Relaxed structures: P6/mmm LaZn5(11-21) on F-43m BAs(110)

2 cells of LaZn5(11-21) on 6 of BAs(110), with [1-100] along [001]; the film is strained by +2.0% and +1.8% in the plane and −1.3% along its normal. The learned potential PET-MAD placed the film on the substrate, for up to three pairs of terminations. DFT then relaxed up to 6 Å on each side of the interface, with the rest of the substrate held and the rest of the film rigid, and the same atoms of each slab alone.

The interface (84 As, 84 B, 12 La and 60 Zn atoms), relaxed in r2SCAN+rVV10:
240
Lattice="0 9.5609 0 -10.1409 0 0 0 0 50.4" pbc="T T F"
As -6.764 1.116 7.241
As -3.384 1.116 7.241
As -0.003 1.116 7.241
As -6.764 5.897 7.241
As -3.384 5.897 7.241
As -0.003 5.897 7.241
B -8.454 2.119 7.768
B -5.073 2.119 7.768
B -1.693 2.119 7.768
B -8.454 6.899 7.768
B -5.073 6.899 7.768
B -1.693 6.899 7.768
As -8.451 3.611 9.082
As -5.071 3.611 9.082
As -1.69 3.611 9.082
B -6.762 4.776 9.067
B -3.381 4.776 9.067
B -0.001 4.776 9.067
As -8.451 8.392 9.082
As -5.071 8.392 9.082
As -1.69 8.392 9.082
B -6.762 9.556 9.067
B -3.381 9.556 9.067
B -0.001 9.556 9.067
As -10.138 1.188 10.768
As -6.758 1.188 10.768
As -3.378 1.188 10.768
B -8.448 2.383 10.785
B -5.068 2.383 10.785
B -1.688 2.383 10.785
As -10.138 5.969 10.768
As -6.758 5.969 10.768
As -3.378 5.969 10.768
B -8.448 7.164 10.785
B -5.068 7.164 10.785
B -1.688 7.164 10.785
B -6.761 0 12.461
B -3.38 0 12.461
B 0 0 12.461
As -8.451 3.585 12.461
As -5.07 3.585 12.461
As -1.69 3.585 12.461
B -6.761 4.78 12.461
B -3.38 4.78 12.461
B 0 4.78 12.461
As -8.451 8.366 12.461
As -5.07 8.366 12.461
As -1.69 8.366 12.461
As -6.761 1.195 14.151
As -3.38 1.195 14.151
As 0 1.195 14.151
B -8.451 2.39 14.151
B -5.07 2.39 14.151
B -1.69 2.39 14.151
As -6.761 5.976 14.151
As -3.38 5.976 14.151
As 0 5.976 14.151
B -8.451 7.171 14.151
B -5.07 7.171 14.151
B -1.69 7.171 14.151
B -6.761 0 15.841
B -3.38 0 15.841
B 0 0 15.841
As -8.451 3.585 15.841
As -5.07 3.585 15.841
As -1.69 3.585 15.841
B -6.761 4.78 15.841
B -3.38 4.78 15.841
B 0 4.78 15.841
As -8.451 8.366 15.841
As -5.07 8.366 15.841
As -1.69 8.366 15.841
As -6.761 1.195 17.531
As -3.38 1.195 17.531
As 0 1.195 17.531
B -8.451 2.39 17.531
B -5.07 2.39 17.531
B -1.69 2.39 17.531
As -6.761 5.976 17.531
As -3.38 5.976 17.531
As 0 5.976 17.531
B -8.451 7.171 17.531
B -5.07 7.171 17.531
B -1.69 7.171 17.531
B -6.761 0 19.221
B -3.38 0 19.221
B 0 0 19.221
As -8.451 3.585 19.221
As -5.07 3.585 19.221
As -1.69 3.585 19.221
B -6.761 4.78 19.221
B -3.38 4.78 19.221
B 0 4.78 19.221
As -8.451 8.366 19.221
As -5.07 8.366 19.221
As -1.69 8.366 19.221
As -6.761 1.195 20.911
As -3.38 1.195 20.911
As 0 1.195 20.911
B -8.451 2.39 20.911
B -5.07 2.39 20.911
B -1.69 2.39 20.911
As -6.761 5.976 20.911
As -3.38 5.976 20.911
As 0 5.976 20.911
B -8.451 7.171 20.911
B -5.07 7.171 20.911
B -1.69 7.171 20.911
B -6.761 0 22.601
B -3.38 0 22.601
B 0 0 22.601
As -8.451 3.585 22.601
As -5.07 3.585 22.601
As -1.69 3.585 22.601
B -6.761 4.78 22.601
B -3.38 4.78 22.601
B 0 4.78 22.601
As -8.451 8.366 22.601
As -5.07 8.366 22.601
As -1.69 8.366 22.601
As -6.761 1.195 24.292
As -3.38 1.195 24.292
As 0 1.195 24.292
B -8.451 2.39 24.292
B -5.07 2.39 24.292
B -1.69 2.39 24.292
As -6.761 5.976 24.292
As -3.38 5.976 24.292
As 0 5.976 24.292
B -8.451 7.171 24.292
B -5.07 7.171 24.292
B -1.69 7.171 24.292
As -8.451 3.579 25.993
As -5.066 3.587 25.953
As -1.689 3.58 25.981
B -6.762 4.773 25.981
B -3.372 4.772 25.973
B 0 4.776 25.994
As -8.459 8.366 25.965
As -5.077 8.363 25.973
As -1.69 8.364 25.98
B -6.767 9.558 25.982
B -3.382 9.553 25.985
B -0.006 9.559 25.984
B -5.069 2.384 27.605
B -5.069 7.137 27.625
B -8.458 7.168 27.632
As -6.742 1.189 27.682
As -3.387 1.181 27.687
As -0.01 1.192 27.688
B -8.455 2.367 27.676
B -1.715 2.378 27.661
As -6.784 5.969 27.674
As -3.373 5.971 27.66
As -0.004 5.965 27.7
B -1.675 7.167 27.66
As -5.175 3.577 29.243
As -5.041 8.3 29.34
As -8.328 8.372 29.281
B -6.683 0.003 29.371
B -10.101 0.072 29.419
As -8.489 3.537 29.428
As -1.738 3.53 29.406
B -6.807 4.786 29.38
B -0.065 4.764 29.386
B -3.439 4.852 29.386
As -1.671 8.323 29.401
B -3.343 9.533 29.373
Zn -4.536 6.426 30.948
Zn -1.576 1.356 31.034
Zn -1.973 6.063 30.98
Zn -9.168 1.622 31.072
Zn -6.609 1.012 31.233
Zn -7.038 5.902 31.179
Zn -4.068 0.458 31.329
Zn -9.677 5.068 31.427
La -3.94 3.463 31.717
La -9.731 8.116 31.671
Zn -5.86 8.127 32.668
Zn -0.752 3.301 32.861
Zn -7.764 0.227 33.49
Zn -5.242 1.022 33.484
La -7.806 3.365 33.488
Zn -5.191 5.782 33.507
Zn -7.765 6.543 33.532
La -2.823 8.114 33.607
Zn -0.069 1.025 33.667
Zn -2.558 1.632 33.692
Zn -2.555 5.099 33.753
Zn -0.125 5.688 33.772
Zn -4.468 3.415 34.831
Zn -9.525 8.185 34.852
Zn -1.275 0.204 35.805
Zn -3.801 0.989 35.83
Zn -6.305 1.79 35.804
Zn -6.321 5.006 35.776
La -6.335 8.187 35.843
Zn -8.794 1.006 35.855
La -1.219 3.385 35.938
Zn -8.787 5.792 35.868
Zn -3.815 5.829 35.855
Zn -1.262 6.579 35.858
Zn -8.115 3.402 36.963
Zn -3.045 8.182 36.963
Zn -4.83 0.23 38.085
Zn -7.366 1.013 38.087
Zn -2.295 1.013 38.086
Zn -9.899 1.791 38.088
La -4.83 3.401 38.084
Zn -9.9 5.01 38.085
Zn -7.365 5.794 38.086
Zn -2.296 5.793 38.087
Zn -4.828 6.572 38.088
La -9.901 8.182 38.084
Zn -1.566 3.402 39.202
Zn -6.636 8.183 39.202
La -8.392 3.402 40.244
La -3.321 8.182 40.244
Zn -8.432 0.218 40.319
Zn -5.912 0.984 40.299
Zn -0.841 1.039 40.299
Zn -3.363 1.804 40.32
Zn -3.362 4.999 40.319
Zn -5.912 5.819 40.299
Zn -0.841 5.765 40.299
Zn -8.433 6.584 40.32
Zn -5.153 3.401 41.49
Zn -0.082 8.182 41.49
Zn -4.503 0.948 42.52
Zn -9.576 1.074 42.519
Zn -9.573 5.728 42.52
Zn -4.506 5.854 42.519
Zn -1.867 0.221 42.58
Zn -6.937 1.799 42.579
La -1.885 3.401 42.552
Zn -6.938 5.001 42.58
Zn -1.866 6.579 42.579
La -6.955 8.181 42.552
Zn -8.896 3.402 43.232
Zn -3.826 8.182 43.232

The strained slab of P6/mmm LaZn5(11-21) alone (12 La and 60 Zn atoms), relaxed in r2SCAN+rVV10:
72
Lattice="0 9.5609 0 -10.1409 0 0 0 0 25.6" pbc="T T F"
Zn -4.262 0.083 6.811
Zn -9.333 1.817 6.811
Zn -9.332 4.863 6.811
Zn -4.263 6.598 6.811
La -4.168 3.34 6.948
La -9.239 8.121 6.948
Zn -1.687 0.936 6.958
Zn -6.757 0.964 6.958
Zn -6.758 5.717 6.958
Zn -1.687 5.744 6.958
Zn -0.995 3.341 7.911
Zn -6.065 8.121 7.911
Zn -0.187 0.888 9.105
Zn -5.258 1.012 9.105
La -7.79 3.34 9.067
Zn -5.257 5.669 9.105
Zn -0.187 5.792 9.105
La -2.72 8.121 9.067
Zn -7.808 0.162 9.172
Zn -2.737 1.738 9.172
Zn -2.738 4.942 9.172
Zn -7.808 6.519 9.172
Zn -4.541 3.341 10.243
Zn -9.611 8.121 10.243
La -1.213 3.341 11.341
La -6.284 8.121 11.341
Zn -1.277 0.182 11.355
Zn -3.807 0.921 11.356
Zn -8.878 0.981 11.356
Zn -6.347 1.719 11.355
Zn -6.347 4.962 11.355
Zn -8.877 5.702 11.356
Zn -3.807 5.761 11.356
Zn -1.276 6.5 11.355
Zn -8.156 3.342 12.468
Zn -3.086 8.123 12.468
Zn -4.871 0.17 13.59
Zn -7.407 0.953 13.591
Zn -2.336 0.954 13.591
Zn -9.94 1.732 13.593
La -4.872 3.342 13.589
Zn -9.941 4.95 13.59
Zn -7.407 5.734 13.591
Zn -2.337 5.734 13.591
Zn -4.869 6.512 13.593
La -9.942 8.122 13.589
Zn -1.607 3.343 14.706
Zn -6.677 8.123 14.706
La -8.433 3.342 15.748
La -3.362 8.123 15.748
Zn -8.473 0.159 15.824
Zn -5.953 0.925 15.804
Zn -0.882 0.979 15.804
Zn -3.404 1.744 15.824
Zn -3.403 4.939 15.824
Zn -0.882 5.705 15.804
Zn -5.953 5.76 15.804
Zn -8.474 6.525 15.824
Zn -5.194 3.341 16.994
Zn -0.123 8.122 16.994
Zn -4.544 0.888 18.024
Zn -9.618 1.014 18.023
Zn -9.614 5.669 18.024
Zn -4.547 5.795 18.023
Zn -1.908 0.161 18.085
Zn -6.978 1.739 18.084
La -1.926 3.341 18.056
Zn -6.979 4.942 18.085
Zn -1.907 6.519 18.084
La -6.996 8.122 18.056
Zn -8.938 3.342 18.736
Zn -3.867 8.122 18.736

The interface (84 As, 84 B, 12 La and 60 Zn atoms), relaxed in r2SCAN+rVV10:
240
Lattice="0 9.5609 0 -10.1409 0 0 0 0 50.4" pbc="T T F"
As -6.764 1.116 7.446
As -3.384 1.116 7.446
As -0.003 1.116 7.446
As -6.764 5.897 7.446
As -3.384 5.897 7.446
As -0.003 5.897 7.446
B -8.454 2.119 7.973
B -5.073 2.119 7.973
B -1.693 2.119 7.973
B -8.454 6.899 7.973
B -5.073 6.899 7.973
B -1.693 6.899 7.973
As -8.451 3.611 9.287
As -5.071 3.611 9.287
As -1.69 3.611 9.287
B -6.762 4.776 9.272
B -3.381 4.776 9.272
B -0.001 4.776 9.272
As -8.451 8.392 9.287
As -5.071 8.392 9.287
As -1.69 8.392 9.287
B -6.762 9.556 9.272
B -3.381 9.556 9.272
B -0.001 9.556 9.272
As -10.138 1.188 10.973
As -6.758 1.188 10.973
As -3.378 1.188 10.973
B -8.448 2.383 10.99
B -5.068 2.383 10.99
B -1.688 2.383 10.99
As -10.138 5.969 10.973
As -6.758 5.969 10.973
As -3.378 5.969 10.973
B -8.448 7.164 10.99
B -5.068 7.164 10.99
B -1.688 7.164 10.99
B -6.761 0 12.665
B -3.38 0 12.665
B 0 0 12.665
As -8.451 3.585 12.665
As -5.07 3.585 12.665
As -1.69 3.585 12.665
B -6.761 4.78 12.665
B -3.38 4.78 12.665
B 0 4.78 12.665
As -8.451 8.366 12.665
As -5.07 8.366 12.665
As -1.69 8.366 12.665
As -6.761 1.195 14.356
As -3.38 1.195 14.356
As 0 1.195 14.356
B -8.451 2.39 14.356
B -5.07 2.39 14.356
B -1.69 2.39 14.356
As -6.761 5.976 14.356
As -3.38 5.976 14.356
As 0 5.976 14.356
B -8.451 7.171 14.356
B -5.07 7.171 14.356
B -1.69 7.171 14.356
B -6.761 0 16.046
B -3.38 0 16.046
B 0 0 16.046
As -8.451 3.585 16.046
As -5.07 3.585 16.046
As -1.69 3.585 16.046
B -6.761 4.78 16.046
B -3.38 4.78 16.046
B 0 4.78 16.046
As -8.451 8.366 16.046
As -5.07 8.366 16.046
As -1.69 8.366 16.046
As -6.761 1.195 17.736
As -3.38 1.195 17.736
As 0 1.195 17.736
B -8.451 2.39 17.736
B -5.07 2.39 17.736
B -1.69 2.39 17.736
As -6.761 5.976 17.736
As -3.38 5.976 17.736
As 0 5.976 17.736
B -8.451 7.171 17.736
B -5.07 7.171 17.736
B -1.69 7.171 17.736
B -6.761 0 19.426
B -3.38 0 19.426
B 0 0 19.426
As -8.451 3.585 19.426
As -5.07 3.585 19.426
As -1.69 3.585 19.426
B -6.761 4.78 19.426
B -3.38 4.78 19.426
B 0 4.78 19.426
As -8.451 8.366 19.426
As -5.07 8.366 19.426
As -1.69 8.366 19.426
As -6.761 1.195 21.116
As -3.38 1.195 21.116
As 0 1.195 21.116
B -8.451 2.39 21.116
B -5.07 2.39 21.116
B -1.69 2.39 21.116
As -6.761 5.976 21.116
As -3.38 5.976 21.116
As 0 5.976 21.116
B -8.451 7.171 21.116
B -5.07 7.171 21.116
B -1.69 7.171 21.116
B -6.761 0 22.806
B -3.38 0 22.806
B 0 0 22.806
As -8.451 3.585 22.806
As -5.07 3.585 22.806
As -1.69 3.585 22.806
B -6.761 4.78 22.806
B -3.38 4.78 22.806
B 0 4.78 22.806
As -8.451 8.366 22.806
As -5.07 8.366 22.806
As -1.69 8.366 22.806
As -6.761 1.195 24.496
As -3.38 1.195 24.496
As 0 1.195 24.496
B -8.451 2.39 24.496
B -5.07 2.39 24.496
B -1.69 2.39 24.496
As -6.761 5.976 24.496
As -3.38 5.976 24.496
As 0 5.976 24.496
B -8.451 7.171 24.496
B -5.07 7.171 24.496
B -1.69 7.171 24.496
B -0.016 0.003 26.19
As -8.455 3.585 26.182
As -5.068 3.578 26.182
As -1.693 3.59 26.196
B -10.138 4.777 26.209
B -6.766 4.769 26.17
B -3.383 4.771 26.167
As -8.468 8.365 26.208
As -5.082 8.382 26.156
As -1.693 8.356 26.189
B -6.778 9.551 26.165
B -3.376 9.556 26.188
B -5.071 2.338 27.831
B -8.455 2.368 27.836
As -3.418 5.981 27.833
B -1.693 7.131 27.845
B -5.091 7.151 27.775
As -6.759 1.19 27.851
As -3.378 1.172 27.913
As -0.01 1.214 27.897
B -1.726 2.397 27.883
As -6.777 5.97 27.852
B -8.455 7.143 27.893
As -0.007 5.961 27.952
As -5.148 3.486 29.53
B -6.755 4.769 29.502
B -3.595 4.857 29.537
As -5.052 8.354 29.458
B -6.703 9.537 29.467
B -3.328 9.458 29.524
As -8.488 3.551 29.571
As -1.838 3.665 29.605
B -0.064 4.731 29.624
As -1.627 8.282 29.58
As -8.371 8.39 29.601
B -10.099 9.547 29.558
Zn -5.135 6.087 30.818
Zn -0.334 1.45 31.077
Zn -2.773 0.3 31.545
Zn -7.329 5.099 31.58
La -7.281 1.522 31.698
La -2.149 6.078 31.732
Zn -2.232 2.791 31.908
Zn -9.823 3.902 31.862
Zn -7.421 7.669 31.876
Zn -9.904 8.694 31.924
Zn -4.732 3.782 32.018
Zn -4.811 8.293 32.033
Zn -9.072 6.114 33.131
Zn -4.081 1.419 33.255
Zn -3.24 8.558 34.008
La -0.784 1.339 34.141
Zn -8.292 3.796 34.058
Zn -3.229 3.81 34.084
Zn -0.742 4.529 34.128
La -5.862 6.136 34.128
Zn -0.766 7.716 34.071
Zn -8.386 8.599 34.091
Zn -5.908 9.342 34.066
Zn -5.86 2.973 34.159
Zn -7.641 1.379 35.208
Zn -2.581 6.173 35.178
La -4.339 1.355 36.341
Zn -9.409 2.963 36.342
Zn -6.875 3.747 36.342
Zn -1.805 3.747 36.343
Zn -4.337 4.525 36.345
La -9.41 6.135 36.341
Zn -4.339 7.744 36.342
Zn -6.875 8.527 36.343
Zn -1.804 8.527 36.342
Zn -9.408 9.306 36.345
Zn -1.059 1.355 37.462
Zn -6.129 6.136 37.462
Zn -5.409 3.749 38.549
Zn -0.342 3.741 38.549
Zn -5.412 8.522 38.549
Zn -0.339 8.53 38.549
La -7.986 1.357 38.556
Zn -2.86 2.972 38.56
Zn -7.931 4.516 38.56
La -2.915 6.137 38.556
Zn -7.931 7.752 38.56
Zn -2.861 9.296 38.56
Zn -4.662 1.356 39.665
Zn -9.732 6.136 39.665
Zn -6.489 2.926 40.742
Zn -1.419 4.565 40.744
Zn -1.418 7.706 40.742
Zn -6.489 9.346 40.744
La -1.397 1.355 40.821
Zn -3.977 3.711 40.774
Zn -9.048 3.78 40.771
La -6.467 6.135 40.821
Zn -9.048 8.491 40.774
Zn -3.978 8.561 40.771
Zn -8.283 1.356 41.995
Zn -3.213 6.136 41.995
Zn -2.507 3.639 42.932
Zn -7.58 3.849 42.929
Zn -7.577 8.42 42.932
Zn -2.51 8.63 42.929
La -5.004 1.357 42.98
La -10.075 6.137 42.98
Zn -10.095 2.919 43.063
Zn -5.021 4.569 43.064
Zn -5.024 7.699 43.063
Zn -10.091 9.35 43.064

The strained slab of P6/mmm LaZn5(11-21) alone (12 La and 60 Zn atoms), relaxed in r2SCAN+rVV10:
72
Lattice="0 9.5609 0 -10.1409 0 0 0 0 25.6" pbc="T T F"
Zn -0.371 1.359 6.84
Zn -5.442 6.139 6.84
La -7.316 1.358 7.51
Zn -2.358 2.895 7.495
Zn -7.427 4.602 7.496
La -2.245 6.138 7.51
Zn -7.428 7.675 7.495
Zn -2.356 9.382 7.496
Zn -9.831 3.673 7.562
Zn -4.761 3.824 7.562
Zn -4.76 8.453 7.562
Zn -9.831 8.605 7.562
Zn -4.185 1.358 8.496
Zn -9.256 6.139 8.497
La -0.866 1.36 9.845
Zn -5.897 2.985 9.754
Zn -8.428 3.661 9.767
Zn -3.358 3.84 9.767
Zn -0.826 4.514 9.755
La -5.936 6.14 9.845
Zn -0.827 7.766 9.754
Zn -3.358 8.441 9.767
Zn -8.428 8.62 9.767
Zn -5.897 9.294 9.754
Zn -7.654 1.361 10.901
Zn -2.583 6.141 10.901
La -4.422 1.361 12.01
Zn -9.492 2.969 12.011
Zn -6.957 3.753 12.011
Zn -1.887 3.753 12.012
Zn -4.42 4.531 12.014
La -9.492 6.141 12.01
Zn -4.421 7.75 12.011
Zn -6.957 8.533 12.012
Zn -1.886 8.534 12.011
Zn -9.49 9.312 12.014
Zn -1.141 1.361 13.131
Zn -6.212 6.142 13.131
La -8.068 1.363 14.225
Zn -2.943 2.978 14.229
Zn -0.424 3.748 14.218
Zn -5.492 3.755 14.218
Zn -8.013 4.522 14.229
La -2.997 6.143 14.225
Zn -8.013 7.758 14.229
Zn -5.495 8.528 14.218
Zn -0.421 8.536 14.218
Zn -2.943 9.303 14.229
Zn -4.744 1.362 15.334
Zn -9.814 6.143 15.334
Zn -6.571 2.932 16.412
Zn -4.06 3.717 16.443
Zn -9.13 3.786 16.44
Zn -1.501 4.571 16.413
Zn -1.5 7.713 16.412
Zn -9.13 8.497 16.443
Zn -4.06 8.567 16.44
Zn -6.572 9.352 16.413
La -1.479 1.361 16.49
La -6.55 6.141 16.49
Zn -8.366 1.362 17.664
Zn -3.295 6.142 17.664
La -5.087 1.363 18.649
Zn -2.589 3.645 18.601
Zn -7.662 3.855 18.599
La -0.016 6.143 18.649
Zn -7.66 8.426 18.601
Zn -2.592 8.636 18.599
Zn -0.036 2.925 18.732
Zn -5.103 4.575 18.734
Zn -5.107 7.705 18.732
Zn -0.033 9.356 18.734
